Relaxed surfaces of NbCoO4 (I41md)

Miller indices refer to the conventional cell with roughly a = 6.5 Å, c = 5.8 Å. A slab's termination, or an adsorbate's site, needn't be the most stable one. Unless it was free, the lattice is the bulk crystal's, which may come from another functional.

A (100) slab (8 Co, 8 Nb and 32 O atoms), relaxed in r2SCAN:
48
Lattice="5.833 0 0 0 6.4825 0 0 0 27.1845" pbc="T T F"
O 0.032 3.241 7.344
O 3.103 3.241 7.418
Nb 1.539 3.241 8.361
O 1.629 1.188 8.579
O 4.516 1.298 8.644
O 4.516 5.184 8.644
O 1.629 5.294 8.579
Co 4.504 3.241 8.669
Co 3.07 0 8.852
Nb 0.072 0 8.956
O 0.177 3.241 9.946
O 3.096 3.241 9.916
O 3.048 0 10.689
O 0.184 0 10.776
Co 0.095 3.241 11.843
Nb 2.928 3.241 11.765
O 4.528 1.974 11.916
O 4.528 4.509 11.916
Co 1.562 0 12.011
O 1.568 1.905 11.96
O 1.568 4.577 11.96
Nb 4.377 0 12.183
O 0.149 0 13.244
O 2.953 0 13.374
O 0.036 3.241 13.81
O 3.066 3.241 13.94
Nb 1.46 3.241 15.001
O 4.484 1.336 15.224
Co 4.478 3.241 15.173
O 4.484 5.147 15.224
Co 3.012 0 15.342
O 1.611 1.267 15.268
O 1.611 5.215 15.268
Nb 0.011 0 15.419
O 3.1 3.241 16.408
O 0.132 3.241 16.495
O 3.093 0 17.238
O 0.179 0 17.269
Nb 2.988 3.241 18.229
Co 0.154 3.241 18.332
Co 1.587 0 18.516
O 1.599 1.943 18.541
O 1.599 4.539 18.541
O 4.546 2.053 18.606
O 4.546 4.429 18.606
Nb 4.455 0 18.824
O 0.186 0 19.767
O 2.948 0 19.841

A (110) slab (6 Co, 6 Nb and 24 O atoms), relaxed in r2SCAN:
36
Lattice="5.433 0 0 -2.3017 4.9213 0 0 0 28.1351" pbc="T T F"
O 1.206 0.715 7.38
O 2.916 3.255 7.399
Nb 1.699 2.223 8.304
Co 3.024 4.806 8.459
O -0.154 1.637 9.159
O 1.413 4.087 9.185
O 2.682 1.521 9.744
O -1.268 4.122 9.71
Nb -1.078 2.449 10.649
Co 0.401 4.795 10.594
O 4.214 0.592 11.454
O 0.435 3.074 11.571
O 1.571 0.613 11.989
O 3.043 3.047 12.054
Co 1.55 2.361 12.938
Nb -2.259 4.885 12.907
O -0.065 1.628 13.844
O 1.537 4.023 13.801
O 2.652 1.628 14.291
O -1.179 4.023 14.334
Co 4.267 2.361 15.197
Nb 0.458 4.885 15.228
O 4.288 0.613 16.146
O 0.327 3.047 16.081
O 3.152 3.074 16.564
O 1.498 0.592 16.682
Nb 1.639 2.449 17.486
Co 3.117 4.795 17.541
O -0.035 1.521 18.391
O 1.448 4.122 18.425
O 2.563 1.637 18.976
O -1.304 4.087 18.95
Co 0.307 4.806 19.676
Nb -1.017 2.223 19.831
O 0.199 3.255 20.736
O 3.923 0.715 20.755

A (310) slab (12 Co, 12 Nb and 48 O atoms), relaxed in r2SCAN with the first 32 atoms held:
72
Lattice="5.833 0 0 -2.9165 10.2497 0 0 0 27.7501" pbc="T T F"
O -1.284 7.336 11.518
O 1.581 7.421 11.49
O 3.04 2.651 11.667
O 0.175 2.679 11.752
Co 0.107 6.15 11.914
Nb 2.937 6.15 11.914
O 0.175 9.62 12.075
O 3.04 9.649 12.16
O 1.581 4.878 12.338
O -1.284 4.963 12.309
Co 1.565 3.075 12.939
Nb 4.396 3.075 12.939
O 1.581 1.272 13.54
O 4.549 1.187 13.568
O 0.123 6.751 13.717
O 3.091 6.779 13.802
Co 0.107 0 13.964
Nb 2.937 0 13.964
O 0.175 3.47 14.125
O 3.04 3.499 14.21
O -1.335 8.978 14.388
O 1.633 9.063 14.359
Co -1.351 7.175 14.989
Nb 1.479 7.175 14.989
O 1.633 5.286 15.618
O -1.335 5.371 15.59
O 0.123 0.601 15.767
O 3.091 0.629 15.852
Nb 0.021 4.1 16.014
Co 3.023 4.1 16.014
O 3.091 7.57 16.175
O 0.123 7.599 16.26
O 1.69 9.197 7.247
O -1.365 9.198 7.256
O 0.066 4.637 7.707
O 3.154 4.708 7.691
Co 3.094 8.089 7.907
Nb 0.163 8.398 7.892
O 1.617 6.945 8.064
O -1.273 6.903 8.195
Nb 1.604 5.074 8.595
Co -1.313 5.167 8.885
O 1.673 3.039 9.329
O 4.454 3.203 9.405
O 3.052 8.755 9.605
O 0.209 8.877 9.718
Co 3.076 1.989 9.962
Nb 0.09 2.183 9.966
O 1.624 0.796 10.148
O 0.164 5.467 10.119
O 3.095 5.532 10.077
O 4.571 0.768 10.198
Nb -1.456 9.197 10.928
Co 1.596 9.229 10.885
O 4.494 2.822 16.39
O 1.632 2.963 16.402
Co 4.491 1.043 16.985
Nb 1.599 1.176 17.233
O 1.557 9.466 17.747
O 3.108 4.719 17.815
O 0.171 4.773 17.843
Nb 2.995 8.285 17.88
O -1.266 9.363 17.855
Co 0.168 8.163 18.051
O 0.061 1.424 18.201
O 3.111 1.458 18.222
O 1.65 7.011 18.61
O -1.297 7.184 18.773
Co 1.634 5.188 18.951
Nb -1.328 5.311 19.227
O 0.216 5.183 20.211
O 2.996 5.214 20.253

A (211) slab (8 Co, 8 Nb and 32 O atoms), relaxed in r2SCAN with the first 18 atoms held:
48
Lattice="5.433 0 0 -0.7361 8.6893 0 0 0 25.1109" pbc="T T F"
O 1.02 0.429 10.786
O 3.81 4.536 10.934
Co 3.81 2.669 11.052
O 3.818 0.68 11.172
O 1.094 4.812 11.379
Nb 2.705 6.03 11.663
O 4.233 7.07 12.133
O 2.219 2.544 12.245
Nb 2.291 0.64 12.312
O 1.435 7.304 12.529
O 4.935 2.753 12.582
Co 1.094 3.878 12.999
O 2.586 4.938 13.382
O 0.679 0.355 13.531
Co -0.057 7.178 13.649
O -0.049 5.188 13.768
O 3.395 0.631 13.975
Nb 5.007 1.849 14.259
O 1.106 2.674 7.619
O 1.421 8.643 8.187
Co 2.497 3.705 8.263
O 4.046 4.599 8.302
O 1.447 5.153 8.392
Co 1.451 6.993 8.721
O 4.912 0.288 8.794
Nb 1.01 1.298 8.869
O 2.711 2.523 9.554
Nb -0.069 4.617 9.564
O -0.084 6.731 9.625
O -0.115 2.765 9.992
O 2.689 6.976 9.984
Co 4.252 8.069 10.396
O 1.093 2.908 14.767
O 3.764 7.068 14.789
Nb 3.94 5.193 14.977
O 3.802 3.114 15.207
O 1.044 7.308 15.26
Co 2.646 8.372 15.562
O 4.875 0.73 16.017
Co 2.27 2.917 16.118
O 2.327 4.744 16.33
O 2.295 1.058 16.39
O -0.377 5.232 16.512
Nb 1.232 6.307 16.855
O 2.742 7.373 17.161
Nb 0.753 0.483 17.395
O 0.236 7.431 18.123
O 0.559 1.801 18.493
